Relaxed point defects in Mg3Ni4Si4 (Immm)

Each is one defect in a periodic cell, named by the atoms that it adds and removes. Nearby atoms may have rearranged, and its site needn't be the most stable one. Unless it was free, the lattice is the bulk crystal's, which may come from another functional.

One Ni vacancy (Mg24Ni31Si32), relaxed in r2SCAN:
87
Lattice="-7.5875 6.5408 0 15.175 0 0 0 0 -12.217" pbc="T T T"
Si -1.887 4.447 -12.193
Si 1.887 4.447 -12.193
Mg -3.78 6.539 -12.215
Mg 0 6.529 -12.21
Mg 3.78 6.539 -12.215
Mg 3.8 3.27 -10.668
Mg 7.587 3.28 -10.663
Mg 11.375 3.27 -10.668
Mg 0 3.139 -10.608
Ni 1.931 1.235 -10.108
Ni 13.244 1.235 -10.108
Ni 5.693 1.263 -10.076
Ni 9.482 1.263 -10.076
Ni -5.682 5.259 -10.093
Ni -1.872 5.259 -10.057
Ni 1.872 5.259 -10.057
Ni 5.682 5.259 -10.093
Si 7.587 6.503 -9.636
Si -3.78 6.519 -9.487
Si 0 6.538 -9.488
Si 3.78 6.519 -9.487
Si -1.905 3.249 -8.827
Si 1.905 3.249 -8.827
Si 5.692 3.263 -8.833
Si 9.483 3.263 -8.833
Ni 3.774 1.99 -8.25
Ni 11.401 1.99 -8.25
Ni -3.816 4.536 -8.256
Ni 3.816 4.536 -8.256
Ni 7.587 4.59 -8.259
Ni 7.587 2.009 -8.238
Ni 0 4.459 -8.239
Mg 1.863 0.073 -7.681
Mg 13.312 0.073 -7.681
Mg -1.897 6.527 -7.651
Mg 1.897 6.527 -7.651
Si 3.797 1.186 -6.107
Si 7.587 1.159 -6.112
Si 11.378 1.186 -6.107
Mg -1.935 3.281 -6.092
Mg 1.935 3.281 -6.092
Mg 5.709 3.275 -6.116
Mg 9.466 3.275 -6.116
Si 0 5.314 -6.104
Si -3.819 5.364 -6.122
Si 3.819 5.364 -6.122
Si 7.587 5.404 -6.12
Si 0 1.227 -6.009
Mg 1.915 0.008 -4.556
Mg 13.26 0.008 -4.556
Mg -1.898 6.517 -4.557
Mg 1.898 6.517 -4.557
Ni 3.794 2.001 -3.969
Ni 7.587 1.998 -3.985
Ni 11.381 2.001 -3.969
Ni -3.797 4.54 -3.972
Ni 3.797 4.54 -3.972
Ni 7.587 4.538 -3.984
Ni 0 2.014 -3.896
Ni 0 4.542 -3.945
Si -1.9 3.28 -3.366
Si 1.9 3.28 -3.366
Si 5.691 3.269 -3.393
Si 9.484 3.269 -3.393
Si 0 0.007 -2.751
Si 7.587 0.008 -2.718
Si -3.792 6.537 -2.72
Si 3.792 6.537 -2.72
Ni -5.708 5.274 -2.151
Ni 5.708 5.274 -2.151
Ni 1.908 1.267 -2.131
Ni 5.687 1.273 -2.141
Ni 9.488 1.273 -2.141
Ni 13.267 1.267 -2.131
Ni -1.897 5.278 -2.115
Ni 1.897 5.278 -2.115
Mg -3.8 3.285 -1.551
Mg 3.8 3.285 -1.551
Mg 7.587 3.26 -1.56
Mg 0 3.283 -1.526
Mg 0 0.009 -0.097
Si -1.909 2.083 -0.003
Si 1.909 2.083 -0.003
Si 5.702 2.086 0.001
Si 9.473 2.086 0.001
Si 5.692 4.454 -0.012
Si 9.483 4.454 -0.012
